Relaxed crystal structures

CoV2S4 (C2/m), relaxed in r2SCAN:
{"group": "C2/m", "cell": {"a": 12.455, "b": 3.465, "c": 5.883, "beta": 116.81}, "sites": [["Co", "2a", 0, 0, 0], ["V", "4i", 0.2589, 0, 0.2915], ["S", "4i", 0.117, 0, 0.4502], ["S", "4i", 0.3641, 0, 0.0228]]}

CoCr2Se4 (C2/m), relaxed in r2SCAN:
{"group": "C2/m", "cell": {"a": 13.138, "b": 3.648, "c": 6.287, "beta": 118.1}, "sites": [["Co", "2a", 0, 0, 0], ["Cr", "4i", 0.2563, 0, 0.2748], ["Se", "4i", 0.1212, 0, 0.4528], ["Se", "4i", 0.3663, 0, 0.0283]]}

CoTi2S4 (C2/m), relaxed in r2SCAN:
{"group": "C2/m", "cell": {"a": 12.762, "b": 3.414, "c": 5.906, "beta": 117.47}, "sites": [["Co", "2a", 0, 0, 0], ["Ti", "4i", 0.254, 0, 0.2432], ["S", "4i", 0.1195, 0, 0.7908], ["S", "4i", 0.375, 0, 0.7107]]}

CoTi2Se4 (C2/m), relaxed in r2SCAN:
{"group": "C2/m", "cell": {"a": 13.382, "b": 3.599, "c": 6.223, "beta": 117.6}, "sites": [["Co", "2a", 0, 0, 0], ["Ti", "4i", 0.2494, 0, 0.2648], ["Se", "4i", 0.1182, 0, 0.4538], ["Se", "4i", 0.3757, 0, 0.0429]]}

CoV2Se4 (C2/m), relaxed in r2SCAN:
{"group": "C2/m", "cell": {"a": 13.133, "b": 3.644, "c": 6.221, "beta": 117.33}, "sites": [["Co", "2a", 0, 0, 0], ["V", "4i", 0.2549, 0, 0.2926], ["Se", "4i", 0.115, 0, 0.4517], ["Se", "4i", 0.3645, 0, 0.0247]]}

CoTi2Te4 (C2/m), relaxed in r2SCAN:
{"group": "C2/m", "cell": {"a": 14.154, "b": 3.909, "c": 6.869, "beta": 118.91}, "sites": [["Co", "2a", 0, 0, 0], ["Ti", "4i", 0.2472, 0, 0.2811], ["Te", "4i", 0.1103, 0, 0.4503], ["Te", "4i", 0.3733, 0, 0.0378]]}

CoZr2Se4 (C2/m), relaxed in r2SCAN:
{"group": "C2/m", "cell": {"a": 13.829, "b": 3.751, "c": 6.487, "beta": 118.07}, "sites": [["Co", "2a", 0, 0, 0], ["Zr", "4i", 0.251, 0, 0.2596], ["Se", "4i", 0.1145, 0, 0.4462], ["Se", "4i", 0.3828, 0, 0.049]]}
